Relaxed structures: In0.8125Al0.1875As/Al0.625Ga0.375As0.1875Sb0.8125 on In0.875Al0.125As(001)

Each layer is strained to the substrate's lattice, and an alloy is one quasirandom cell.

Bulk Al0.625Ga0.375As0.1875Sb0.8125, strained in its (001) plane (10 Al, 3 As, 6 Ga and 13 Sb atoms), relaxed in r2SCAN+rVV10:
32
Lattice="8.5334 0 0 0 8.5334 0 0 0 12.1392" pbc="T T T"
Al 4.237 4.378 0.635
Al 0.02 4.263 0.726
Al 4.159 8.442 0.747
Al 0.118 8.532 0.842
Sb 6.373 4.284 2.24
Sb 6.383 8.517 2.233
Sb 2.153 4.274 2.257
As 2.16 8.525 2.254
Ga 2.157 2.047 3.704
Al 2.136 6.504 3.709
Al 6.389 2.116 3.792
Al 6.402 6.418 3.823
Sb 0.044 2.096 5.316
Sb 4.233 2.094 5.318
Sb 0.041 6.434 5.324
Sb 4.231 6.432 5.324
Ga 0.02 4.276 6.826
Ga 4.249 4.26 6.803
Al 4.156 8.531 6.934
Al 0.118 8.518 6.955
Sb 2.151 4.276 8.363
Sb 6.383 4.279 8.365
As 2.153 8.51 8.392
Sb 6.387 8.518 8.37
Ga 2.143 2.043 9.78
Ga 6.395 2.116 9.879
Ga 2.211 6.477 9.861
Al 6.282 6.422 9.976
Sb 0.037 2.094 11.361
Sb 4.234 2.109 11.371
Sb 0.03 6.436 11.373
As 4.213 6.445 11.377

A superlattice of the two layers (22 Al, 28 As, 7 Ga, 19 In and 20 Sb atoms), relaxed in r2SCAN:
96
Lattice="8.5334 0 0 0 8.5334 0 0 0 36.1162" pbc="T T T"
In 0.002 4.273 0.715
Al 4.263 4.287 0.765
In 4.298 8.508 0.777
In 8.499 8.528 0.817
As 2.224 4.265 2.148
As 6.312 4.368 2.198
As 2.151 0.003 2.275
As 6.377 8.433 2.381
In 2.177 2.172 3.74
In 6.364 2.183 3.726
In 2.167 6.362 3.737
Al 6.368 6.351 3.727
As 8.432 6.379 5.109
As 0.001 2.142 5.198
As 4.371 6.288 5.217
As 4.274 2.236 5.316
Al 4.286 4.284 6.688
In 8.52 4.284 6.695
In 4.285 8.507 6.687
In 8.514 8.506 6.69
As 2.242 4.279 8.092
As 6.295 4.266 8.117
As 2.145 8.524 8.213
As 6.388 8.532 8.24
In 2.182 2.178 9.708
In 6.361 2.175 9.709
In 2.179 6.357 9.704
In 6.359 6.357 9.705
As 8.526 2.157 11.19
As -0.001 6.372 11.165
As 4.285 2.241 11.328
As 4.272 6.29 11.301
Al 4.295 4.284 12.745
In 8.5 4.28 12.739
In 4.286 8.517 12.722
In 8.511 8.516 12.679
As 2.233 4.267 14.103
As 2.121 0.002 14.185
As 6.298 4.364 14.243
As 6.409 8.429 14.27
In 6.381 2.122 15.692
In 2.154 2.16 15.665
In 2.145 6.376 15.664
Al 6.382 6.406 15.692
As 8.446 6.398 17.113
As 0.014 2.13 17.198
As 4.253 2.114 17.243
As 4.349 6.42 17.152
Al 8.506 4.28 18.446
Al 4.291 4.285 18.467
Al 0.078 8.516 18.488
Al 4.186 8.516 18.535
As 2.118 8.523 19.937
Sb 6.413 0.001 19.988
Sb 2.124 4.282 19.965
Sb 6.407 4.265 20.054
Ga 2.116 2.046 21.406
Al 2.127 6.512 21.413
Al 6.415 2.1 21.575
Al 6.407 6.432 21.569
Sb 4.208 2.09 23.026
Sb 4.219 6.44 23.04
Sb 0.057 2.094 23.085
Sb 0.05 6.442 23.058
Ga 4.241 4.261 24.518
Ga 0.026 4.287 24.565
Al 4.147 0.001 24.654
Al 0.123 8.512 24.699
Sb 2.154 4.279 26.098
Sb 6.379 4.282 26.09
As 2.157 8.509 26.123
Sb 6.381 8.517 26.094
Ga 2.142 2.039 27.508
Ga 6.396 2.115 27.604
Ga 2.212 6.483 27.589
Al 6.283 6.424 27.705
Sb 0.039 2.084 29.092
Sb 4.231 2.11 29.092
Sb 0.036 6.449 29.11
As 4.21 6.451 29.098
Al 4.222 4.383 30.481
Al 0.037 4.262 30.578
Al 4.161 8.446 30.606
Al 0.12 0.003 30.74
Sb 6.371 4.287 32.042
As 2.186 0 32.141
Sb 2.159 4.273 32.13
Sb 6.361 8.516 32.11
Ga 2.191 2.051 33.609
Al 6.355 2.152 33.618
Al 2.159 6.507 33.587
Al 6.381 6.383 33.657
Sb 0.004 2.097 35.104
Sb 0.022 6.44 35.119
Sb 4.276 2.202 35.239
Sb 4.249 6.323 35.199
